Relaxed structures: Fm-3m CdO(100) on F-43m BP(110)

4 cells of CdO(100) on 3 of BP(110), with [001] along [001]; the film is strained by +2.0% and −3.8% in the plane and +1.4% along its normal. The learned potential PET-MAD placed the film on the substrate, for up to three pairs of terminations. DFT then relaxed up to 6 Å on each side of the interface, with the rest of the substrate held and the rest of the film rigid, and the same atoms of each slab alone.

The strained slab of Fm-3m CdO(100) alone (40 Cd and 40 O atoms), relaxed in r2SCAN+rVV10:
80
Lattice="0 4.527 0 -9.6031 0 0 0 0 34.56" pbc="T T F"
Cd -8.013 0.366 6.605
O -5.613 0.366 6.59
Cd -3.211 0.366 6.606
O -0.811 0.366 6.591
O -8.014 2.629 6.59
Cd -5.612 2.629 6.605
O -3.212 2.63 6.591
Cd -0.81 2.629 6.605
O -8.014 0.366 8.954
Cd -5.613 0.366 8.953
O -3.212 0.366 8.954
Cd -0.811 0.366 8.953
Cd -8.013 2.63 8.953
O -5.613 2.63 8.953
Cd -3.212 2.63 8.953
O -0.811 2.63 8.954
Cd -8.014 0.366 11.315
O -5.613 0.366 11.315
Cd -3.212 0.366 11.315
O -0.811 0.366 11.315
O -8.014 2.63 11.315
Cd -5.613 2.63 11.315
O -3.212 2.63 11.315
Cd -0.811 2.63 11.315
O -8.014 0.366 13.701
Cd -5.613 0.366 13.701
O -3.212 0.366 13.701
Cd -0.811 0.366 13.701
Cd -8.014 2.63 13.701
O -5.613 2.63 13.701
Cd -3.212 2.63 13.701
O -0.811 2.63 13.701
Cd -8.014 0.366 16.087
O -5.613 0.366 16.087
Cd -3.212 0.366 16.087
O -0.811 0.366 16.087
O -8.014 2.63 16.087
Cd -5.613 2.63 16.087
O -3.212 2.63 16.087
Cd -0.811 2.63 16.087
O -8.014 0.366 18.473
Cd -5.613 0.366 18.473
O -3.212 0.366 18.473
Cd -0.811 0.366 18.473
Cd -8.014 2.63 18.473
O -5.613 2.63 18.473
Cd -3.212 2.63 18.473
O -0.811 2.63 18.473
Cd -8.014 0.366 20.859
O -5.613 0.366 20.859
Cd -3.212 0.366 20.859
O -0.811 0.366 20.859
O -8.014 2.63 20.859
Cd -5.613 2.63 20.859
O -3.212 2.63 20.859
Cd -0.811 2.63 20.859
O -8.014 0.366 23.245
Cd -5.613 0.366 23.245
O -3.212 0.366 23.245
Cd -0.811 0.366 23.245
Cd -8.014 2.63 23.245
O -5.613 2.63 23.245
Cd -3.212 2.63 23.245
O -0.811 2.63 23.245
Cd -8.013 0.366 25.609
O -5.614 0.368 25.597
Cd -3.211 0.366 25.609
O -0.812 0.368 25.597
O -8.015 2.632 25.597
Cd -5.612 2.63 25.609
O -3.213 2.632 25.597
Cd -0.811 2.63 25.609
O -8.015 0.365 27.959
Cd -5.61 0.365 27.957
O -3.213 0.365 27.959
Cd -0.809 0.365 27.957
Cd -8.011 2.629 27.957
O -5.614 2.628 27.959
Cd -3.209 2.629 27.957
O -0.812 2.628 27.959
